Relaxed structures from a DFT study of the aqueous equilibrium C5H9NO4 ⇌ C5H8NO4⁻ + H⁺; ligand, in any protonation state: L-glutamate

They can include metastable forms and fragments. Learned potentials proposed many of the starting structures.

A dissolved species (5 C, 9 H, 1 N and 4 O atoms, singlet), relaxed in B3LYP-D4 in a continuum of water:
19
pbc="F F F"
N -1.956 -0.417 -1.101
C -0.708 0.148 -0.506
C -0.111 -0.897 0.451
C 1.251 -0.552 1.077
C 1.273 0.743 1.871
O 1.344 1.87 1.182
O 1.23 0.77 3.095
C 0.245 0.571 -1.644
O 0.049 0.111 -2.785
O 1.179 1.362 -1.307
H -2.607 -0.738 -0.37
H -2.451 0.28 -1.674
H -1.013 1.047 0.047
H -0.847 -1.075 1.251
H 0.009 -1.844 -0.1
H 1.519 -1.363 1.766
H 2.026 -0.501 0.298
H 1.31 1.702 0.163
H -1.744 -1.217 -1.715

A dissolved species (5 C, 9 H, 1 N and 4 O atoms, singlet), relaxed in B3LYP-D4 in a continuum of water:
19
pbc="F F F"
N -0.16 1.998 0.784
C -0.072 1.124 -0.429
C 0.976 0.028 -0.258
C 0.62 -1.116 0.724
C 0.462 -2.476 0.072
O 1.029 -3.479 0.49
O -0.337 -2.56 -0.978
C -1.502 0.674 -0.81
O -1.608 -0.398 -1.474
O -2.44 1.43 -0.484
H -0.351 1.458 1.64
H 0.709 2.527 0.935
H 0.254 1.79 -1.243
H 1.188 -0.369 -1.26
H 1.911 0.507 0.07
H -0.332 -0.914 1.247
H 1.386 -1.216 1.502
H -0.939 2.664 0.673
H -0.793 -1.673 -1.201

A dissolved species (5 C, 9 H, 1 N and 4 O atoms, singlet), relaxed in B3LYP-D4 in a continuum of water:
19
pbc="F F F"
N 1.849 0.904 1.159
C 1.012 0.114 0.203
C -0.422 0.011 0.732
C -1.23 -1.191 0.184
C -2.384 -0.833 -0.732
O -3.535 -1.199 -0.516
O -2.108 -0.112 -1.802
C 1.212 0.72 -1.207
O 2.257 1.374 -1.4
O 0.334 0.467 -2.082
H 2.756 1.122 0.72
H 1.407 1.804 1.397
H 1.465 -0.889 0.171
H -0.354 -0.113 1.823
H -0.948 0.963 0.562
H -1.65 -1.771 1.014
H -0.571 -1.871 -0.382
H 2.013 0.393 2.036
H -1.105 0.104 -1.878

A dissolved species (5 C, 9 H, 1 N and 4 O atoms, singlet), relaxed in B3LYP-D4 in a continuum of water:
19
pbc="F F F"
N 1.026 -0.468 -1.982
C 0.712 -0.224 -0.541
C -0.814 -0.194 -0.314
C -1.35 1.047 0.403
C -1.182 1.21 1.906
O -0.367 0.436 2.587
O -1.815 2.086 2.493
C 1.454 -1.268 0.315
O 2.274 -2.024 -0.238
O 1.169 -1.253 1.55
H 0.673 0.295 -2.575
H 0.607 -1.347 -2.319
H 1.153 0.756 -0.305
H -1.303 -0.214 -1.3
H -1.138 -1.112 0.199
H -2.434 1.118 0.23
H -0.919 1.958 -0.046
H 2.042 -0.547 -2.128
H 0.211 -0.253 2.066

A dissolved species (5 C, 9 H, 1 N and 4 O atoms, singlet), relaxed in B3LYP-D4 in a continuum of water:
19
pbc="F F F"
N -1.59 -1.502 0.681
C -0.839 -0.407 -0.006
C 0.66 -0.471 0.356
C 1.281 0.836 0.858
C 1.686 1.931 -0.115
O 1.212 1.957 -1.341
O 2.456 2.817 0.254
C -1.132 -0.477 -1.516
O -0.457 0.321 -2.236
O -1.998 -1.273 -1.923
H -2.581 -1.499 0.404
H -1.542 -1.403 1.704
H -1.281 0.531 0.365
H 0.773 -1.195 1.177
H 1.236 -0.881 -0.487
H 0.604 1.32 1.584
H 2.197 0.602 1.421
H -1.216 -2.43 0.437
H 0.53 1.223 -1.619

A dissolved species (5 C, 9 H, 1 N and 4 O atoms, singlet), relaxed in B3LYP-D4 in a continuum of water:
19
pbc="F F F"
N -1.531 -1.048 -0.264
C -0.114 -1.377 0.089
C 0.879 -0.507 -0.694
C 1.137 0.916 -0.187
C 0.033 1.923 -0.365
O 0.457 3.177 -0.221
O -1.142 1.667 -0.596
C 0.062 -1.328 1.627
O -0.963 -1.098 2.318
O 1.223 -1.549 2.05
H -1.812 -1.489 -1.148
H -2.158 -1.365 0.487
H 0.039 -2.424 -0.209
H 1.843 -1.033 -0.669
H 0.571 -0.485 -1.752
H 2.031 1.325 -0.683
H 1.38 0.916 0.89
H -1.638 -0.016 -0.371
H -0.296 3.794 -0.303

A dissolved species with 12 outer waters (5 C, 33 H, 1 N and 16 O atoms, singlet), relaxed in B3LYP-D4 in a continuum of water:
55
pbc="F F F"
N -0.921 -0.623 0.326
C 0.409 -0.032 0.617
C 1.429 -1.151 0.888
C 2.867 -0.677 1.17
C 2.962 0.274 2.343
O 2.7 1.545 2.135
O 3.249 -0.107 3.481
C 0.858 0.906 -0.517
O 0.426 0.721 -1.678
O 1.668 1.827 -0.19
H -1.236 -1.212 1.135
H -1.629 0.134 0.181
H 0.276 0.579 1.521
H 1.063 -1.738 1.743
H 1.462 -1.822 0.016
H 3.477 -1.558 1.407
H 3.297 -0.195 0.28
H 2.335 1.718 1.189
H -0.904 -1.209 -0.531
O -2.525 3.067 -4.581
H -2.103 3.027 -3.686
H -3.455 3.283 -4.412
O -1.678 -2.175 2.534
H -1.046 -2.043 3.291
H -2.554 -1.977 2.897
O -1.334 2.808 -2.145
H -0.741 2.027 -2.188
H -0.734 3.507 -1.791
O 0.73 4.327 -1.069
H 0.536 4.836 -0.268
H 1.152 3.499 -0.746
O 1.277 -3.761 -2.318
H 1.028 -4.322 -1.569
H 0.587 -3.055 -2.342
O -2.655 1.594 -0.025
H -3.564 1.389 -0.292
H -2.268 2.092 -0.785
O -2.741 -1.512 -4.015
H -2.596 -0.73 -4.608
H -3.554 -1.312 -3.528
O -0.583 -1.749 -2.345
H -0.183 -0.852 -2.301
H -1.363 -1.669 -2.948
O 0.071 -1.882 4.585
H 0.316 -0.955 4.807
H 0.939 -2.305 4.389
O 1.113 0.645 5.223
H 0.679 1.417 4.829
H 1.932 0.528 4.699
O -2.194 0.581 -5.677
H -2.704 0.559 -6.501
H -2.351 1.484 -5.299
O 2.656 -2.787 4.019
H 2.992 -1.879 3.843
H 3.129 -3.081 4.813

A dissolved species with 12 outer waters (5 C, 33 H, 1 N and 16 O atoms, singlet), relaxed in B3LYP-D4 in a continuum of water:
55
pbc="F F F"
N 0.252 -0.641 -0.941
C 1.075 0.263 -0.103
C 1.774 -0.577 0.979
C 2.673 0.191 1.964
C 1.948 1.317 2.668
O 1.82 2.455 2.017
O 1.468 1.194 3.795
C 2.037 1.105 -0.956
O 2.27 0.763 -2.142
O 2.537 2.119 -0.391
H -0.55 -0.983 -0.359
H -0.186 -0.138 -1.745
H 0.365 0.96 0.363
H 0.988 -1.105 1.54
H 2.394 -1.342 0.485
H 3.023 -0.513 2.729
H 3.552 0.599 1.445
H 2.164 2.375 1.039
H 0.789 -1.436 -1.303
O -3.681 -2.434 -0.885
H -3.16 -2.258 -1.713
H -3.623 -3.392 -0.748
O -1.324 0.793 -2.824
H -0.678 1.39 -3.269
H -1.705 1.279 -2.057
O -2.022 -0.841 0.597
H -2.681 -1.483 0.242
H -1.998 -0.905 1.587
O -2.308 1.668 -0.386
H -3.241 1.932 -0.379
H -2.288 0.755 0.009
O -2.222 -1.842 -3.115
H -1.937 -0.904 -3.073
H -1.38 -2.359 -3.1
O -1.856 -0.77 3.302
H -1.778 0.197 3.489
H -1.014 -1.131 3.663
O 0.742 2.251 -3.947
H 0.936 2.002 -4.864
H 1.407 1.771 -3.407
O 0.647 -1.439 4.389
H 0.594 -1.576 5.347
H 1.022 -0.537 4.282
O -1.017 3.253 1.491
H -0.07 3.03 1.499
H -1.419 2.689 0.788
O -1.33 1.902 3.893
H -1.347 2.416 3.05
H -0.375 1.745 4.03
O 0.136 -3.293 -3.116
H 0.324 -3.695 -2.255
H 0.89 -2.672 -3.28
O 2.146 -1.516 -3.652
H 3.031 -1.908 -3.609
H 2.186 -0.723 -3.065

A dissolved species with 12 outer waters (5 C, 33 H, 1 N and 16 O atoms, singlet), relaxed in B3LYP-D4 in a continuum of water:
55
pbc="F F F"
N -0.811 -0.602 0.048
C 0.599 -0.182 -0.133
C 1.53 -1.172 0.589
C 3.039 -0.898 0.454
C 3.456 0.475 0.937
O 3.252 1.498 0.119
O 3.95 0.673 2.042
C 0.938 -0.048 -1.625
O 0.284 -0.704 -2.459
O 1.908 0.728 -1.908
H -1.025 -0.673 1.071
H -1.457 0.117 -0.347
H 0.683 0.811 0.327
H 1.254 -1.172 1.653
H 1.338 -2.185 0.202
H 3.576 -1.637 1.062
H 3.361 -1.02 -0.59
H 2.755 1.219 -0.741
H -1.036 -1.512 -0.41
O 0.662 -2.22 4.044
H 0.945 -2.875 3.388
H -0.055 -1.704 3.595
O -1.975 0.363 -3.534
H -1.145 -0.042 -3.19
H -1.666 0.971 -4.25
O 1.228 3.2 1.363
H 0.54 3.288 0.685
H 1.95 2.718 0.915
O -3.423 -1.947 -3.183
H -3.003 -1.083 -3.407
H -4.311 -1.72 -2.866
O -0.784 2 -5.389
H 0.146 1.945 -5.052
H -1.022 2.936 -5.316
O -1.167 -0.568 2.842
H -2.072 -0.523 3.225
H -0.715 0.286 3.07
O 2.384 -0.043 4.321
H 2.984 0.025 3.553
H 1.875 -0.877 4.192
O 1.796 1.778 -4.448
H 1.861 1.354 -3.556
H 2.314 1.206 -5.034
O -1.797 -2.987 -1.196
H -2.353 -3.486 -0.579
H -2.42 -2.645 -1.883
O -2.442 1.449 -1.073
H -3.382 1.382 -0.845
H -2.379 1.145 -2.013
O 0.305 1.625 3.499
H 0.626 2.156 2.736
H 1.089 1.111 3.808
O -3.724 -0.515 3.927
H -4.357 -0.011 3.39
H -4.103 -1.407 3.971

A dissolved species with 12 outer waters (5 C, 33 H, 1 N and 16 O atoms, singlet), relaxed in B3LYP-D4 in a continuum of water:
55
pbc="F F F"
N -2.126 -1.2 -0.587
C -0.885 -1.47 0.191
C 0.333 -1.523 -0.755
C 1.093 -0.224 -1.019
C 0.35 0.923 -1.65
O 1.134 1.953 -1.905
O -0.858 0.935 -1.886
C -0.726 -0.465 1.344
O -1.524 0.505 1.411
O 0.22 -0.688 2.144
H -2.319 -2.012 -1.224
H -2.939 -1.074 0.025
H -1.013 -2.463 0.641
H 1.054 -2.223 -0.316
H 0.005 -1.978 -1.703
H 1.965 -0.434 -1.659
H 1.522 0.174 -0.085
H -1.993 -0.342 -1.152
H 0.626 2.796 -2.156
O -2.51 -3.559 -2.035
H -2.076 -4.172 -1.386
H -1.973 -3.618 -2.839
O -1.425 -5.118 -0.092
H -1.556 -6.071 -0.205
H -0.454 -5.009 0.086
O 1.855 -2.891 2.187
H 1.201 -2.151 2.152
H 2.702 -2.449 1.949
O -2.314 3.227 -1.08
H -1.92 2.388 -1.398
H -1.965 3.312 -0.162
O 2.817 2.776 0.358
H 2.504 2.359 -0.464
H 2.175 3.52 0.476
O 4.05 -1.306 1.483
H 3.588 -0.482 1.787
H 4.833 -1.381 2.048
O 2.573 0.838 2.309
H 1.685 0.425 2.25
H 2.597 1.54 1.613
O 1.24 -4.845 0.419
H 1.712 -4.627 -0.399
H 1.467 -4.107 1.048
O -0.059 4.255 -2.224
H -0.126 4.705 -3.081
H -0.984 4.067 -1.927
O -1.205 3.205 1.49
H -1.737 3.555 2.22
H -1.23 2.222 1.59
O -4.066 1.416 0.531
H -3.227 1.045 0.873
H -3.761 2.075 -0.119
O 0.877 4.724 0.474
H 0.64 4.744 -0.475
H 0.153 4.2 0.887

A dissolved species with 12 outer waters (5 C, 33 H, 1 N and 16 O atoms, singlet), relaxed in B3LYP-D4 in a continuum of water:
55
pbc="F F F"
N 0.064 -0.984 -1.825
C 1.409 -1.391 -1.325
C 2.571 -0.749 -2.108
C 2.993 0.663 -1.698
C 1.962 1.741 -1.922
O 2.066 2.752 -1.087
O 1.118 1.68 -2.815
C 1.504 -1.119 0.186
O 0.747 -0.246 0.678
O 2.369 -1.783 0.817
H -0.654 -1.703 -1.559
H -0.286 -0.082 -1.445
H 1.468 -2.477 -1.479
H 3.443 -1.403 -1.969
H 2.325 -0.785 -3.18
H 3.87 0.955 -2.302
H 3.324 0.7 -0.65
H 0.059 -0.911 -2.849
H 1.283 3.403 -1.141
O -1.874 -2.84 -0.989
H -2.467 -2.196 -0.531
H -2.41 -3.221 -1.701
O -2.268 1.578 3.044
H -1.93 0.654 2.961
H -3.159 1.531 2.63
O -3.162 -0.801 0.364
H -2.741 -0.11 -0.199
H -2.541 -0.904 1.126
O -1.778 1.127 -1.042
H -1.383 1.654 -0.31
H -1.837 1.748 -1.796
O -1.297 -0.912 2.389
H -0.502 -0.699 1.849
H -1.016 -1.646 2.986
O -0.497 2.347 1.1
H -1.14 2.153 1.829
H 0.098 1.574 1.065
O -0.018 4.276 -0.84
H -0.601 4.033 -1.592
H -0.319 3.709 -0.094
O 3.882 -3.802 -0.254
H 3.331 -3.053 0.081
H 4.179 -3.511 -1.129
O -1.248 3.047 -3.009
H -0.366 2.616 -3.11
H -1.522 3.331 -3.893
O -0.251 -2.901 3.973
H -0.451 -2.82 4.917
H 0.684 -2.585 3.877
O 2.279 -1.96 3.515
H 2.373 -1.074 3.896
H 2.316 -1.822 2.532
O -4.718 1.08 1.737
H -4.282 0.383 1.193
H -5 1.754 1.099

A dissolved species with 12 outer waters (5 C, 33 H, 1 N and 16 O atoms, singlet), relaxed in B3LYP-D4 in a continuum of water:
55
pbc="F F F"
N -0.503 -2.083 -0.579
C 0.895 -1.717 -0.941
C 0.973 -1.042 -2.329
C 0.862 0.486 -2.363
C -0.382 1.09 -1.763
O -0.242 2.334 -1.386
O -1.45 0.472 -1.665
C 1.49 -0.819 0.153
O 0.703 -0.01 0.716
O 2.723 -0.907 0.377
H -0.905 -2.742 -1.285
H -0.516 -2.552 0.356
H 1.457 -2.659 -0.971
H 1.949 -1.3 -2.762
H 0.216 -1.504 -2.978
H 0.88 0.819 -3.416
H 1.731 0.96 -1.887
H -1.108 -1.252 -0.558
H -1.06 2.732 -0.868
O 2.877 -0.376 3.113
H 3.596 -0.902 3.492
H 2.932 -0.527 2.139
O 0.36 -1.456 3.759
H -0.313 -0.856 3.376
H 1.23 -1.048 3.541
O -1.537 0.057 2.229
H -0.857 -0.027 1.521
H -2.328 -0.389 1.891
O -1.63 -3.672 -2.639
H -2.02 -2.867 -3.062
H -2.387 -4.213 -2.37
O 2.237 3.363 -0.252
H 1.459 3.072 -0.765
H 2.036 3.045 0.658
O -0.134 -3.395 1.88
H -0.86 -3.931 2.231
H 0.069 -2.737 2.594
O 4.198 1.357 -0.565
H 3.536 2.082 -0.513
H 3.723 0.579 -0.211
O -2.095 3.365 -0.003
H -2.854 2.741 -0.089
H -1.762 3.23 0.925
O -1.185 2.804 2.506
H -1.474 1.863 2.495
H -0.206 2.72 2.456
O 1.496 2.138 2.111
H 1.261 1.303 1.623
H 2.125 1.845 2.79
O -2.433 -1.256 -3.641
H -3.385 -1.073 -3.654
H -2.069 -0.658 -2.952
O -3.802 1.243 -0.435
H -4.5 1.346 -1.1
H -3.016 0.922 -0.932

A dissolved species (5 C, 8 H, 1 N and 4 O atoms, charge -1, singlet), relaxed in B3LYP-D4 in a continuum of water:
18
pbc="F F F"
N -0.453 1.518 -0.686
C -0.14 0.142 -1.17
C 0.986 -0.493 -0.343
C 0.642 -0.955 1.08
C 0.494 0.102 2.181
O 0.175 1.294 1.863
O 0.67 -0.272 3.368
C -1.441 -0.699 -1.215
O -1.308 -1.902 -1.552
O -2.519 -0.112 -0.939
H 0.127 2.227 -1.146
H -0.267 1.556 0.371
H 0.202 0.235 -2.212
H 1.326 -1.373 -0.908
H 1.84 0.204 -0.324
H -0.301 -1.53 1.077
H 1.413 -1.663 1.419
H -1.446 1.723 -0.864

A dissolved species (5 C, 8 H, 1 N and 4 O atoms, charge -1, singlet), relaxed in B3LYP-D4 in a continuum of water:
18
pbc="F F F"
N -1.095 0.804 -0.857
C 0.345 0.836 -0.475
C 0.796 -0.539 0.04
C 0.308 -0.932 1.443
C -1.134 -1.428 1.609
O -1.371 -2.208 2.565
O -2.031 -1.012 0.803
C 1.197 1.286 -1.687
O 2.366 1.668 -1.43
O 0.665 1.211 -2.825
H -1.525 1.734 -0.807
H -1.172 0.486 -1.833
H 0.457 1.581 0.325
H 1.895 -0.511 0.073
H 0.525 -1.311 -0.7
H 0.417 -0.068 2.124
H 0.967 -1.715 1.844
H -1.611 0.118 -0.212

A dissolved species (5 C, 8 H, 1 N and 4 O atoms, charge -1, singlet), relaxed in B3LYP-D4 in a continuum of water:
18
pbc="F F F"
N 0.28 1.603 0.588
C 0.695 0.213 0.939
C -0.46 -0.776 0.724
C -0.811 -1.146 -0.725
C -1.565 -0.127 -1.587
O -1.497 1.112 -1.294
O -2.205 -0.57 -2.574
C 1.99 -0.153 0.172
O 2.42 -1.321 0.344
O 2.518 0.744 -0.535
H -0.156 2.082 1.383
H -0.434 1.549 -0.211
H 0.959 0.213 2.007
H -0.179 -1.701 1.247
H -1.35 -0.389 1.247
H 0.106 -1.404 -1.284
H -1.414 -2.066 -0.718
H 1.102 2.138 0.277

A dissolved species with 12 outer waters (5 C, 32 H, 1 N and 16 O atoms, charge -1, singlet), relaxed in B3LYP-D4 in a continuum of water:
54
pbc="F F F"
N 0.906 0.463 -1.116
C 1.458 -0.917 -1.153
C 2.344 -1.187 0.083
C 1.623 -1.637 1.36
C 0.613 -0.681 1.987
O 0.673 0.553 1.685
O -0.234 -1.161 2.787
C 0.337 -1.96 -1.269
O 0.695 -3.117 -1.622
O -0.837 -1.632 -0.96
H 1.654 1.173 -1.283
H 0.526 0.669 -0.176
H 2.079 -0.983 -2.056
H 3.054 -1.978 -0.194
H 2.945 -0.284 0.273
H 1.121 -2.605 1.209
H 2.383 -1.822 2.139
H 0.166 0.643 -1.822
O -1.892 -2.907 1.3
H -1.312 -2.423 1.927
H -1.569 -2.601 0.425
O -2.612 0.173 3.443
H -1.742 -0.261 3.276
H -3.207 -0.251 2.784
O 2.172 2.879 1.354
H 1.385 3.461 1.282
H 1.784 1.989 1.498
O 3.217 -3.821 -2.41
H 2.311 -3.534 -2.134
H 3.116 -4.096 -3.333
O 2.606 2.74 -1.388
H 1.822 3.26 -1.67
H 2.591 2.829 -0.405
O -1.565 1.992 1.581
H -2.111 1.622 2.309
H -0.72 1.471 1.671
O -0.266 4.256 0.894
H -0.868 3.545 1.232
H -0.571 5.083 1.295
O -4.016 -1.09 1.337
H -3.663 -0.498 0.636
H -3.361 -1.827 1.348
O -1.209 1.657 -2.718
H -1.819 1.37 -2.003
H -0.84 2.516 -2.414
O -2.557 0.498 -0.532
H -1.895 -0.224 -0.634
H -2.2 1.066 0.193
O -1.151 -5.132 -1.469
H -0.495 -4.394 -1.536
H -0.82 -5.81 -2.075
O 0.1 3.969 -1.809
H -0.091 4.151 -0.856
H -0.058 4.807 -2.27

A dissolved species with 12 outer waters (5 C, 32 H, 1 N and 16 O atoms, charge -1, singlet), relaxed in B3LYP-D4 in a continuum of water:
54
pbc="F F F"
N 0.38 0.842 -2.021
C 1.391 -0.246 -1.91
C 2.734 0.3 -1.38
C 2.895 0.381 0.142
C 1.961 1.282 0.945
O 1.223 2.123 0.327
O 1.976 1.167 2.194
C 0.867 -1.396 -1.041
O 1.498 -2.475 -1.095
O -0.145 -1.169 -0.311
H 0.66 1.515 -2.769
H 0.355 1.379 -1.134
H 1.543 -0.636 -2.926
H 3.522 -0.366 -1.757
H 2.913 1.281 -1.846
H 2.839 -0.623 0.592
H 3.916 0.737 0.364
H -0.571 0.486 -2.237
O 0.718 -4.381 0.741
H 0.283 -3.822 1.417
H 1.025 -3.719 0.072
O 1.352 2.835 -3.811
H 1.68 3.341 -3.025
H 0.669 3.395 -4.208
O 0.236 -0.348 3.748
H 0.887 0.14 3.196
H -0.507 0.293 3.848
O -0.716 -2.334 2.1
H -0.485 -1.945 1.222
H -0.366 -1.672 2.747
O 2.269 3.91 -1.47
H 1.906 3.263 -0.816
H 1.924 4.771 -1.193
O -1.021 2.871 1.551
H -1.249 3.779 1.306
H -0.126 2.682 1.147
O -2.479 -2.506 -1.085
H -2.991 -2.283 -0.276
H -1.596 -2.134 -0.87
O -3.361 -1.58 1.476
H -3.095 -0.686 1.166
H -2.516 -1.938 1.831
O -2.491 0.128 -2.396
H -2.585 -0.826 -2.203
H -2.55 0.523 -1.498
O -1.789 1.553 3.841
H -1.513 2.106 3.072
H -1.709 2.136 4.611
O -2.166 0.669 0.318
H -1.852 1.499 0.744
H -1.356 0.137 0.161
O -1.615 -5.176 -0.631
H -0.785 -4.972 -0.143
H -1.988 -4.289 -0.826

A dissolved species with 12 outer waters (5 C, 32 H, 1 N and 16 O atoms, charge -1, singlet), relaxed in B3LYP-D4 in a continuum of water:
54
pbc="F F F"
N 0.261 0.646 -1.864
C 0.67 -0.782 -1.887
C 2.05 -0.947 -1.214
C 2.062 -1.197 0.297
C 1.443 -0.161 1.229
O 1.033 0.947 0.761
O 1.375 -0.468 2.45
C -0.414 -1.668 -1.247
O -0.205 -2.909 -1.27
O -1.412 -1.104 -0.726
H 0.864 1.233 -2.482
H 0.371 0.998 -0.89
H 0.753 -1.076 -2.943
H 2.552 -1.801 -1.688
H 2.653 -0.061 -1.467
H 1.584 -2.16 0.53
H 3.109 -1.313 0.626
H -0.717 0.776 -2.168
O -0.857 -4.057 1.198
H -1.626 -3.485 1.407
H -0.595 -3.739 0.304
O -2.821 -2.033 1.352
H -2.366 -1.735 0.518
H -3.718 -2.284 1.084
O -2.727 0.901 -2.228
H -2.593 1.739 -1.728
H -2.492 0.19 -1.599
O -2.037 3.217 -0.865
H -1.813 2.862 0.043
H -2.712 3.897 -0.719
O -2.72 0.309 2.875
H -1.937 0.204 3.466
H -2.774 -0.53 2.363
O -0.383 0.237 4.371
H -0.235 1.151 4.655
H 0.284 0.08 3.653
O 0.475 4.254 -1.575
H -0.427 3.918 -1.367
H 1.011 4.037 -0.776
O 1.991 3.513 0.644
H 1.738 2.567 0.743
H 2.937 3.5 0.432
O 0.994 -3.158 3.116
H 0.367 -3.476 2.428
H 1.172 -2.222 2.874
O -1.284 2.236 1.5
H -1.867 1.559 1.918
H -0.437 1.763 1.323
O 1.596 2.6 -3.423
H 2.557 2.667 -3.324
H 1.222 3.271 -2.792
O 1.726 -4.2 -2.714
H 1.044 -3.705 -2.197
H 1.274 -5.004 -3.007
